Relaxed point defects in CdAgGaTe3 (I-42d)

Each is one defect in a periodic cell, named by the atoms that it adds and removes. Nearby atoms may have rearranged, and its site needn't be the most stable one. Unless it was free, the lattice is the bulk crystal's, which may come from another functional.

Zn in place of one Ga atom (Ag16Cd16Ga15Te48Zn, charge +1), relaxed in HSE06:
96
Lattice="0 12.8488 0 12.8488 6.4244 0 3.2122 -3.2122 -18.7077" pbc="T T T"
Cd 6.426 -0.005 -18.669
Cd 9.653 3.21 -18.704
Cd 16.044 3.212 -18.705
Cd 6.424 6.423 -18.696
Cd 12.903 6.461 -18.663
Cd 16.041 9.636 -18.705
Cd 12.794 12.823 -18.673
Te 4.879 1.706 -17.035
Te 11.295 1.699 -17.003
Te 7.957 4.71 -17.039
Te 14.402 4.725 -17.004
Te 4.891 8.137 -17.038
Te 11.332 8.145 -17.015
Te 7.978 11.137 -17.031
Te 14.381 11.157 -17.024
Ag 3.208 0.023 -15.567
Ag 3.227 6.43 -15.589
Ag 9.636 6.425 -15.615
Ag 9.622 12.843 -15.562
Ga 6.423 3.2 -15.518
Ga 12.848 3.213 -15.51
Ga 6.436 9.633 -15.519
Ga 12.853 9.663 -15.494
Te 4.906 4.798 -14.056
Te 11.317 4.82 -14.063
Te 7.961 8.028 -14.062
Te 4.919 11.248 -14.057
Te 7.931 1.602 -14.025
Te 14.372 8.069 -14.033
Te 11.333 11.256 -14.014
Te 14.369 14.452 -14.048
Ga 6.409 -0.002 -12.576
Ga 6.46 6.387 -12.636
Ga 12.813 6.465 -12.635
Ga 12.865 12.858 -12.572
Ag 3.225 3.228 -12.458
Ag 9.657 3.201 -12.501
Ag 3.218 9.646 -12.534
Ag 9.611 9.656 -12.492
Te 4.905 7.895 -11.151
Te 7.963 4.899 -11.065
Te 14.366 4.954 -11.15
Te 11.299 7.942 -11.064
Te 4.883 1.489 -11.012
Te 7.932 11.343 -11.028
Te 14.388 11.364 -11.008
Te 11.338 14.363 -11.029
Cd 6.457 9.522 -9.464
Cd 12.813 16.18 -9.461
Cd 3.149 -0.008 -9.412
Cd 6.391 3.254 -9.385
Cd 3.274 6.435 -9.41
Cd 9.631 6.42 -9.396
Cd 12.88 9.585 -9.391
Cd 9.637 12.852 -9.389
Te 2.211 8.673 -7.902
Te 4.226 10.614 -7.897
Te 11.107 11.106 -7.753
Te 1.709 1.647 -7.668
Te 4.709 4.772 -7.669
Te 11.153 4.774 -7.694
Te 8.109 8.068 -7.699
Te 8.158 14.58 -7.744
Ga 3.209 3.211 -6.173
Ga 9.646 3.237 -6.173
Ag 6.448 6.4 -6.22
Ag 12.821 6.432 -6.22
Ga 9.621 9.601 -6.179
Ag 12.559 12.553 -5.954
Ag 6.694 13.118 -5.957
Zn 3.21 9.629 -5.452
Te 8.041 4.71 -4.674
Te 11.234 8.136 -4.681
Te 7.991 11.084 -4.703
Te 11.289 14.607 -4.708
Te 4.769 1.695 -4.649
Te 1.652 4.729 -4.647
Te 4.938 8.011 -4.522
Te 1.495 11.261 -4.52
Ag 9.643 12.845 -3.273
Ga 6.442 3.189 -3.191
Ga 12.832 9.655 -3.192
Ag 9.636 6.432 -3.136
Ga 6.46 9.584 -3.102
Ga 12.816 16.113 -3.105
Ag 3.225 6.395 -3.03
Ag 3.208 12.876 -3.023
Te 1.495 8.107 -1.658
Te 4.934 11.166 -1.653
Te 11.312 11.212 -1.712
Te 7.969 14.481 -1.72
Te 1.479 1.719 -1.639
Te 4.945 4.699 -1.639
Te 8.012 8.104 -1.606
Te 11.263 17.599 -1.616
Cd 6.453 12.852 0

Zn in place of one Ga atom (Ag16Cd16Ga15Te48Zn, charge -1), relaxed in HSE06:
96
Lattice="0 12.8488 0 12.8488 6.4244 0 3.2122 -3.2122 -18.7077" pbc="T T T"
Te 4.887 1.712 -17.032
Te 11.31 1.707 -17.026
Te 7.96 4.72 -17.04
Te 14.388 4.719 -17.026
Te 4.891 8.13 -17.037
Te 11.315 8.131 -17.033
Te 7.96 11.138 -17.032
Te 14.384 11.143 -17.031
Ag 3.218 0 -15.578
Ag 3.209 6.43 -15.582
Ag 9.635 6.424 -15.583
Ag 9.631 12.848 -15.579
Ga 6.426 3.218 -15.509
Ga 12.85 3.211 -15.501
Ga 6.424 9.634 -15.503
Ga 12.85 9.635 -15.505
Te 7.934 1.606 -14.042
Te 4.915 4.828 -14.041
Te 11.337 4.823 -14.036
Te 7.937 8.024 -14.036
Te 14.358 8.021 -14.039
Te 4.914 11.243 -14.031
Te 11.337 11.245 -14.042
Te 14.36 14.452 -14.029
Ga 6.426 0.005 -12.553
Ga 12.843 12.846 -12.551
Ag 3.212 3.215 -12.512
Ag 9.627 3.22 -12.5
Ga 6.418 6.432 -12.546
Ga 12.852 6.42 -12.546
Ag 3.21 9.64 -12.48
Ag 9.641 9.635 -12.5
Te 4.886 1.523 -11.05
Te 7.959 4.917 -11.033
Te 14.381 4.918 -11.025
Te 4.887 7.931 -11.026
Te 11.31 7.935 -11.034
Te 7.97 11.34 -11.048
Te 14.385 11.329 -11.049
Te 11.298 14.36 -11.049
Cd 9.637 12.847 -9.352
Cd 3.255 -0.021 -9.341
Cd 6.422 3.208 -9.347
Cd 3.17 6.443 -9.339
Cd 9.64 6.422 -9.341
Cd 12.855 9.637 -9.348
Cd 6.404 9.678 -9.34
Cd 12.87 16.014 -9.339
Te 1.709 1.673 -7.686
Te 4.717 4.75 -7.685
Te 11.156 4.744 -7.684
Te 1.691 8.093 -7.685
Te 8.121 8.102 -7.687
Te 4.733 11.177 -7.688
Te 11.137 11.162 -7.678
Te 8.138 14.53 -7.675
Ag 6.417 12.84 -6.252
Ag 12.854 12.853 -6.252
Ga 3.214 3.211 -6.154
Ag 6.42 6.427 -6.21
Ag 12.858 6.42 -6.207
Zn 3.215 9.636 -6.149
Ga 9.619 9.635 -6.15
Ga 9.657 16.058 -6.147
Te 4.821 1.687 -4.68
Te 1.607 4.732 -4.679
Te 8.035 4.719 -4.683
Te 4.837 8.107 -4.674
Te 11.239 8.126 -4.684
Te 8.021 11.146 -4.675
Te 1.59 11.16 -4.672
Te 11.254 14.544 -4.672
Ga 6.424 3.206 -3.214
Ga 6.412 9.589 -3.228
Ga 12.85 9.639 -3.216
Ga 12.862 16.104 -3.226
Ag 3.23 6.437 -3.139
Ag 9.636 6.423 -3.137
Ag 3.191 12.838 -3.141
Ag 9.633 12.846 -3.149
Te 1.509 1.687 -1.674
Te 4.917 4.736 -1.674
Te 1.505 8.11 -1.688
Te 7.952 8.105 -1.669
Te 4.922 11.164 -1.693
Te 11.339 11.175 -1.681
Te 7.934 14.521 -1.679
Te 11.323 17.591 -1.667
Cd 3.212 3.214 0.001
Cd 0.005 6.436 -0.018
Cd 6.43 6.426 -0.018
Cd 12.845 6.422 -0.016
Cd 3.214 9.64 -0.023
Cd 9.643 9.638 -0.001
Cd 6.416 12.835 -0.018
Cd 9.629 16.061 0

Zn in place of one Ga atom (Ag16Cd16Ga15Te48Zn, atomic moments summing to 0.7 μB), relaxed in HSE06:
96
Lattice="0 12.8488 0 12.8488 6.4244 0 3.2122 -3.2122 -18.7077" pbc="T T T"
Te 4.884 1.705 -17.042
Te 11.308 1.7 -17.033
Te 7.96 4.718 -17.045
Te 14.388 4.715 -17.034
Te 4.887 8.123 -17.044
Te 11.308 8.123 -17.041
Te 7.961 11.137 -17.041
Te 14.385 11.139 -17.04
Ag 3.214 0 -15.582
Ag 3.204 6.43 -15.585
Ag 9.629 6.425 -15.583
Ag 9.63 12.847 -15.583
Ga 6.422 3.213 -15.516
Ga 12.85 3.203 -15.507
Ga 6.422 9.629 -15.511
Ga 12.849 9.623 -15.513
Te 11.336 11.243 -14.052
Te 7.933 1.603 -14.046
Te 4.912 4.826 -14.048
Te 11.335 4.822 -14.045
Te 7.934 8.025 -14.036
Te 14.358 8.018 -14.039
Te 4.91 11.242 -14.041
Te 14.36 14.449 -14.032
Ga 6.422 -0.002 -12.557
Ga 12.841 12.841 -12.555
Ag 3.216 3.214 -12.516
Ag 9.625 3.222 -12.51
Ga 6.412 6.426 -12.549
Ga 12.848 6.413 -12.547
Ag 3.209 9.643 -12.486
Ag 9.643 9.637 -12.506
Te 4.882 1.519 -11.051
Te 7.97 11.334 -11.052
Te 14.383 11.321 -11.053
Te 11.293 14.36 -11.056
Te 7.96 4.914 -11.038
Te 14.38 4.912 -11.026
Te 4.877 7.931 -11.03
Te 11.303 7.936 -11.038
Cd 6.42 3.206 -9.356
Cd 12.851 9.634 -9.355
Cd 6.401 9.668 -9.351
Cd 9.634 12.845 -9.359
Cd 3.245 -0.021 -9.344
Cd 3.161 6.437 -9.345
Cd 9.634 6.419 -9.344
Cd 12.861 16.011 -9.347
Te 1.704 1.673 -7.683
Te 11.156 4.744 -7.684
Te 4.715 4.753 -7.689
Te 1.687 8.096 -7.685
Te 8.108 8.101 -7.682
Te 4.735 11.176 -7.692
Te 11.134 11.16 -7.682
Te 8.13 14.528 -7.679
Ag 6.412 12.841 -6.258
Ag 12.854 12.848 -6.261
Ga 3.213 3.21 -6.16
Ag 6.416 6.421 -6.208
Ag 12.857 6.422 -6.208
Zn 3.211 9.638 -6.153
Ga 9.614 9.636 -6.154
Ga 9.65 16.057 -6.158
Te 4.822 1.689 -4.686
Te 1.604 4.733 -4.685
Te 8.036 4.72 -4.687
Te 4.838 8.112 -4.681
Te 11.235 8.123 -4.695
Te 1.588 11.164 -4.675
Te 8.016 11.151 -4.684
Te 11.251 14.538 -4.691
Ga 6.428 3.203 -3.219
Ga 6.423 9.593 -3.227
Ga 12.843 9.635 -3.222
Ag 3.195 12.845 -3.152
Ag 9.635 12.845 -3.158
Ga 12.853 16.094 -3.238
Ag 3.231 6.432 -3.147
Ag 9.643 6.418 -3.143
Te 1.508 1.681 -1.69
Te 4.915 4.738 -1.688
Te 1.514 8.11 -1.709
Te 7.957 8.095 -1.679
Te 4.911 11.158 -1.708
Te 11.334 11.172 -1.691
Te 7.939 14.515 -1.69
Te 11.321 17.584 -1.676
Cd 3.21 3.208 -0.006
Cd 0.005 6.428 -0.028
Cd 6.43 6.422 -0.02
Cd 12.843 6.416 -0.021
Cd 3.213 9.636 -0.022
Cd 9.641 9.633 -0.003
Cd 6.414 12.831 -0.027
Cd 9.627 16.052 -0.002
